Relaxed structures: Pm-3m PrB6(111) on R-3m YOF(0001)

3 cells of PrB6(111) on 7 of YOF(0001), with [11-2] along [41-50]; the film is strained by −1.1% and −1.1% in the plane and +0.7% along its normal. The learned potential PET-MAD placed the film on the substrate, for up to three pairs of terminations. DFT then relaxed up to 6 Å on each side of the interface, with the rest of the substrate held and the rest of the film rigid, and the same atoms of each slab alone.

The interface (90 B, 42 F, 42 O, 15 Pr and 42 Y atoms), relaxed in r2SCAN+rVV10:
231
Lattice="-1.893 9.8364 0 -7.5721 -6.5576 0 0 0 44.8" pbc="T T F"
F -7.569 -2.182 7.241
F -3.784 -2.182 7.241
F -5.677 1.097 7.241
F -1.891 1.097 7.241
F -7.569 4.375 7.241
F -3.784 4.375 7.241
F -1.891 7.654 7.241
Y -7.572 -4.372 8.303
Y -5.679 -1.093 8.303
Y -1.893 -1.093 8.303
Y -7.572 2.186 8.303
Y -3.786 2.185 8.303
Y -5.679 5.464 8.303
Y -1.893 5.464 8.303
O -5.678 -3.279 8.874
O -7.571 0 8.874
O -3.784 0 8.874
O -9.464 3.279 8.874
O -5.678 3.279 8.874
O -1.892 3.279 8.874
O -3.784 6.558 8.874
O -7.572 -4.371 10.559
O -5.678 -1.092 10.559
O -1.893 -1.092 10.559
O -7.572 2.186 10.559
O -3.785 2.186 10.559
O -5.678 5.465 10.559
O -1.893 5.465 10.559
Y -5.68 -3.278 11.122
Y -7.573 0 11.122
Y -3.787 0 11.122
Y -0.001 0.001 11.122
Y -5.68 3.279 11.122
Y -1.894 3.279 11.122
Y -3.787 6.558 11.122
F -7.572 -2.186 12.181
F -3.786 -2.186 12.181
F -5.679 1.093 12.181
F -1.893 1.093 12.181
F -7.572 4.372 12.181
F -3.786 4.372 12.181
F -1.893 7.65 12.181
F -5.679 -3.279 13.538
F -7.572 0 13.538
F -3.786 0 13.538
F 0 0 13.538
F -5.679 3.279 13.538
F -1.893 3.279 13.538
F -3.786 6.558 13.538
Y -7.572 -2.186 14.584
Y -3.786 -2.186 14.584
Y -5.679 1.093 14.584
Y -1.893 1.093 14.584
Y -7.572 4.372 14.584
Y -3.786 4.372 14.584
Y -1.893 7.65 14.584
O -7.572 -4.372 15.139
O -5.679 -1.093 15.139
O -1.893 -1.093 15.139
O -7.572 2.186 15.139
O -3.786 2.186 15.139
O -5.679 5.465 15.139
O -1.893 5.465 15.139
O -7.572 -2.186 16.857
O -3.786 -2.186 16.857
O -5.679 1.093 16.857
O -1.893 1.093 16.857
O -7.572 4.372 16.857
O -3.786 4.372 16.857
O -1.893 7.65 16.857
Y -7.572 -4.372 17.412
Y -5.679 -1.093 17.412
Y -1.893 -1.093 17.412
Y -7.572 2.186 17.412
Y -3.786 2.186 17.412
Y -5.679 5.465 17.412
Y -1.893 5.465 17.412
F -5.679 -3.279 18.458
F -7.572 0 18.458
F -3.786 0 18.458
F 0 0 18.458
F -5.679 3.279 18.458
F -1.893 3.279 18.458
F -3.786 6.558 18.458
F -7.573 -4.362 19.828
F -5.679 -1.092 19.813
F -1.902 -1.096 19.828
F -7.566 2.182 19.828
F -3.766 2.161 19.829
F -5.714 5.46 19.828
F -1.882 5.499 19.829
Y -5.695 3.267 20.842
Y -1.876 3.276 20.841
Y -3.793 6.579 20.844
Y -5.714 -3.297 20.889
Y -7.575 0.041 20.891
Y -3.756 -0.018 20.89
Y -0.002 0.002 20.932
O -3.847 -2.202 21.441
O -7.559 -2.124 21.439
O -5.638 1.052 21.441
O -3.788 4.375 21.358
O -1.85 1.076 21.472
O -7.612 4.343 21.472
O -1.903 7.701 21.474
O -5.701 3.26 23.029
O -1.867 3.275 23.025
O -3.796 6.59 23.033
O -5.772 -3.363 23.181
O -3.673 -0.032 23.18
O -7.605 0.123 23.183
O -0.003 0.004 23.438
Y -3.788 4.375 23.574
Y -3.848 -2.236 23.685
Y -7.593 -2.108 23.682
Y -5.607 1.072 23.687
Y -1.912 1.21 23.778
Y -7.467 4.329 23.778
Y -1.987 7.584 23.783
F -3.812 2.311 24.549
F -5.683 -1.091 24.611
F -5.563 5.428 24.556
F -1.986 5.382 24.556
F -7.998 -3.884 25.113
F -2.115 -1.661 25.108
F -6.967 2.307 25.108
B -5.783 -4.947 27.088
B -5.263 -3.422 27.09
B -7.975 -0.275 27.098
B -3.894 0.5 27.092
B -2.313 0.812 27.094
B -3.366 2.029 27.075
B -6.095 5.194 27.075
B -1.991 5.976 27.077
B -1.462 7.497 27.091
Pr -2.505 -2.114 27.51
Pr -6.398 2.226 27.512
Pr -0.641 3.242 27.512
B -6.847 -5.872 27.91
B -5.522 -2.047 27.916
B -6.653 -0.74 27.917
B -4.957 -0.411 27.915
B -0.978 0.355 27.914
B -3.637 3.416 27.882
B -4.76 4.735 27.885
B -3.057 5.048 27.882
B -1.734 8.882 27.91
B -4.585 3.74 29.343
B -2.863 4.063 29.341
B -4.002 5.395 29.343
B -6.476 -1.725 29.372
B -4.757 -1.4 29.371
B -0.79 -0.634 29.373
B -5.894 -0.072 29.373
B -0.221 1.018 29.372
B -8.542 2.978 29.37
Pr -5.09 -4.335 29.864
Pr -3.193 1.112 29.863
Pr -1.294 6.593 29.868
B -7.473 -2.585 30.375
B -3.51 -1.831 30.376
B -1.789 -1.495 30.374
B -6.145 1.221 30.375
B -0.471 2.313 30.374
B -7.295 2.544 30.374
B -5.575 2.884 30.367
B -1.623 3.635 30.367
B -4.251 6.68 30.367
B -7.283 -3.575 31.806
B -3.313 -2.827 31.805
B -2.75 -1.17 31.807
B -7.099 1.551 31.807
B -5.384 1.893 31.804
B -1.428 2.644 31.805
B -6.533 3.209 31.805
B -0.863 4.298 31.805
B -3.493 7.348 31.804
Pr -5.709 -1.064 32.289
Pr -0.03 0.029 32.289
Pr -3.816 4.4 32.289
B -6.025 -4.005 32.807
B -4.314 -3.694 32.807
B -3.006 0.133 32.807
B -8.1 0.678 32.807
B -4.132 1.46 32.807
B -2.421 1.771 32.807
B -6.792 4.505 32.807
B -1.113 5.598 32.807
B -2.239 6.924 32.807
B -5.845 -4.999 34.249
B -5.266 -3.353 34.249
B -3.952 0.466 34.249
B -3.373 2.112 34.249
B -2.059 5.93 34.249
B -1.48 7.576 34.249
B -7.916 -0.306 34.251
B -2.237 0.787 34.251
B -6.023 5.159 34.251
Pr -2.552 -2.162 34.701
Pr -6.338 2.21 34.701
Pr -0.659 3.303 34.701
B -6.854 -5.876 35.239
B -5.519 -2.041 35.239
B -6.653 -0.742 35.242
B -4.961 -0.411 35.239
B -0.974 0.351 35.242
B -3.626 3.423 35.239
B -4.76 4.723 35.242
B -3.068 5.054 35.239
B -1.733 8.888 35.239
B -6.453 -1.712 36.72
B -4.777 -1.387 36.719
B -0.774 -0.619 36.72
B -5.896 -0.101 36.724
B -0.217 0.992 36.724
B -8.563 2.985 36.719
B -4.56 3.752 36.72
B -2.884 4.078 36.719
B -4.003 5.364 36.724
Pr -5.085 -4.347 37.064
Pr -3.192 1.118 37.064
Pr -1.299 6.583 37.064
B -7.53 -2.648 37.489
B -3.428 -1.856 37.483
B -1.851 -1.555 37.489
B -6.165 1.304 37.485
B -0.486 2.397 37.485
B -7.214 2.516 37.483
B -5.637 2.817 37.489
B -1.535 3.609 37.483
B -4.272 6.769 37.485

The strained slab of Pm-3m PrB6(111) alone (90 B and 15 Pr atoms), relaxed in r2SCAN+rVV10:
105
Lattice="-1.893 9.8364 0 -7.5721 -6.5576 0 0 0 24" pbc="T T F"
B -5.798 -4.944 6.771
B -5.271 -3.417 6.771
B -8 -0.265 6.775
B -3.905 0.521 6.771
B -2.321 0.828 6.775
B -3.378 2.047 6.772
B -6.107 5.2 6.775
B -2.012 5.985 6.772
B -1.485 7.512 6.772
Pr -2.568 -2.148 7.288
Pr -6.354 2.224 7.288
Pr -0.675 3.317 7.288
B -6.86 -5.863 7.599
B -5.537 -2.038 7.599
B -6.672 -0.725 7.602
B -4.967 -0.398 7.599
B -0.993 0.368 7.602
B -3.644 3.426 7.599
B -4.779 4.74 7.602
B -3.074 5.066 7.599
B -1.751 8.891 7.599
B -6.487 -1.715 9.061
B -4.771 -1.386 9.059
B -0.808 -0.622 9.061
B -5.912 -0.062 9.061
B -0.233 1.03 9.061
B -8.556 2.985 9.059
B -4.594 3.75 9.061
B -2.877 4.078 9.059
B -4.019 5.402 9.061
Pr -5.098 -4.331 9.558
Pr -3.206 1.134 9.558
Pr -1.312 6.598 9.558
B -7.481 -2.572 10.071
B -3.529 -1.817 10.071
B -1.802 -1.48 10.071
B -6.16 1.226 10.071
B -0.481 2.319 10.071
B -7.315 2.554 10.071
B -5.588 2.892 10.071
B -1.636 3.647 10.071
B -4.267 6.691 10.071
B -7.292 -3.566 11.499
B -3.33 -2.813 11.5
B -2.764 -1.155 11.5
B -7.116 1.559 11.5
B -5.399 1.899 11.499
B -1.437 2.652 11.5
B -6.55 3.216 11.5
B -0.871 4.309 11.5
B -3.506 7.363 11.499
Pr -5.722 -1.054 11.983
Pr -0.044 0.039 11.983
Pr -3.829 4.411 11.983
B -6.038 -3.995 12.501
B -4.327 -3.684 12.501
B -3.019 0.144 12.501
B -8.113 0.688 12.501
B -4.145 1.47 12.501
B -2.434 1.781 12.501
B -6.805 4.515 12.501
B -1.126 5.608 12.501
B -2.252 6.935 12.501
B -5.859 -4.989 13.943
B -5.28 -3.343 13.943
B -7.929 -0.295 13.945
B -3.966 0.476 13.943
B -2.25 0.798 13.945
B -3.387 2.122 13.943
B -6.036 5.169 13.945
B -2.073 5.941 13.943
B -1.494 7.587 13.943
Pr -2.566 -2.151 14.395
Pr -6.352 2.22 14.395
Pr -0.672 3.313 14.395
B -6.868 -5.865 14.933
B -5.532 -2.031 14.933
B -6.666 -0.731 14.936
B -4.975 -0.401 14.933
B -0.987 0.362 14.936
B -3.639 3.434 14.933
B -4.773 4.733 14.936
B -3.082 5.064 14.933
B -1.746 8.898 14.933
B -6.466 -1.702 16.414
B -4.79 -1.377 16.413
B -0.787 -0.609 16.414
B -5.91 -0.091 16.418
B -0.231 1.002 16.418
B -8.576 2.995 16.413
B -4.574 3.763 16.414
B -2.897 4.088 16.413
B -4.017 5.374 16.418
Pr -5.098 -4.336 16.758
Pr -3.205 1.128 16.758
Pr -1.312 6.593 16.758
B -7.543 -2.637 17.183
B -3.442 -1.845 17.177
B -1.864 -1.544 17.183
B -6.178 1.314 17.179
B -0.499 2.407 17.179
B -7.228 2.527 17.177
B -5.65 2.827 17.183
B -1.549 3.619 17.177
B -4.285 6.779 17.179
